Relaxed structures: CuHg2InSe4

In CuHg2InSe4, every In atom was replaced by Al, Sc, Ga or Tl. Each began in the structure of CuHg2InSe4, and the atoms and the lattice relaxed within its symmetry.

CuHg2AlSe4 (Cm), relaxed in PBEsol (GPAW):
{"group": "Cm", "cell": {"a": 15.331, "b": 4.103, "c": 7.084, "beta": 116.44}, "sites": [["Al", "2a", 0.4934, 0, 0.4677], ["Cu", "2a", 0.0031, 0, 0.0136], ["Hg", "2a", 0.232, 0, 0.8598], ["Hg", "2a", 0.2477, 0.5, 0.4262], ["Se", "2a", 0.0414, 0, 0.7012], ["Se", "2a", 0.0561, 0.5, 0.2092], ["Se", "2a", 0.3191, 0, 0.2955], ["Se", "2a", 0.3298, 0.5, 0.8331]]}

CuHg2ScSe4 (Cm), relaxed in PBEsol (GPAW):
{"group": "Cm", "cell": {"a": 15.305, "b": 4.241, "c": 7.213, "beta": 116.94}, "sites": [["Cu", "2a", 0.4998, 0.5, 0.9986], ["Hg", "2a", 0.2377, 0.5, 0.4164], ["Hg", "2a", 0.2435, 0, 0.8912], ["Sc", "2a", 0.0031, 0.5, 0.4783], ["Se", "2a", 0.0482, 0, 0.7161], ["Se", "2a", 0.0488, 0.5, 0.176], ["Se", "2a", 0.3167, 0, 0.3086], ["Se", "2a", 0.3247, 0.5, 0.8211]]}

CuHg2GaSe4 (Cm), relaxed in PBEsol (GPAW):
{"group": "Cm", "cell": {"a": 15.372, "b": 4.121, "c": 7.096, "beta": 116.65}, "sites": [["Cu", "2a", 0.0043, 0, 0.0098], ["Ga", "2a", 0.4933, 0, 0.4677], ["Hg", "2a", 0.2331, 0, 0.8622], ["Hg", "2a", 0.2468, 0.5, 0.4265], ["Se", "2a", 0.0431, 0, 0.7062], ["Se", "2a", 0.0554, 0.5, 0.2047], ["Se", "2a", 0.3167, 0, 0.2958], ["Se", "2a", 0.3299, 0.5, 0.8335]]}

CuHg2TlSe4 (Cm), relaxed in PBEsol (GPAW):
{"group": "Cm", "cell": {"a": 15.697, "b": 4.232, "c": 7.33, "beta": 117.61}, "sites": [["Cu", "2a", 0.0018, 0, 0.0041], ["Hg", "2a", 0.2405, 0.5, 0.0619], ["Hg", "2a", 0.2454, 0, 0.6061], ["Se", "2a", 0.0518, 0.5, 0.927], ["Se", "2a", 0.0549, 0, 0.371], ["Se", "2a", 0.3043, 0, 0.3145], ["Se", "2a", 0.3272, 0.5, 0.833], ["Tl", "2a", 0.4966, 0, 0.5212]]}

CuHg2GaSe4 (Cm), held on the lattice of CuHg2InSe4, relaxed in r2SCAN (VASP):
{"group": "Cm", "cell": {"a": 15.765, "b": 4.231, "c": 7.305, "beta": 117.5}, "sites": [["Cu", "2a", 0.4995, 0.5, 0.9793], ["Ga", "2a", 0.0065, 0.5, 0.5331], ["Hg", "2a", 0.252, 0, 0.5772], ["Hg", "2a", 0.265, 0.5, 0.1403], ["Se", "2a", 0.1722, 0, 0.1723], ["Se", "2a", 0.1808, 0.5, 0.7016], ["Se", "2a", 0.4455, 0, 0.7893], ["Se", "2a", 0.4558, 0.5, 0.3004]]}

CuHg2GaSe4 (Cm), held on the lattice of CuHg2InSe4, relaxed in PBEsol (GPAW):
{"group": "Cm", "cell": {"a": 15.631, "b": 4.206, "c": 7.255, "beta": 117.57}, "sites": [["Cu", "2a", 0.0022, 0, 0.0084], ["Ga", "2a", 0.4946, 0, 0.47], ["Hg", "2a", 0.2376, 0, 0.8701], ["Hg", "2a", 0.2455, 0.5, 0.4209], ["Se", "2a", 0.0451, 0, 0.7072], ["Se", "2a", 0.0528, 0.5, 0.2037], ["Se", "2a", 0.3171, 0, 0.2995], ["Se", "2a", 0.3276, 0.5, 0.8264]]}
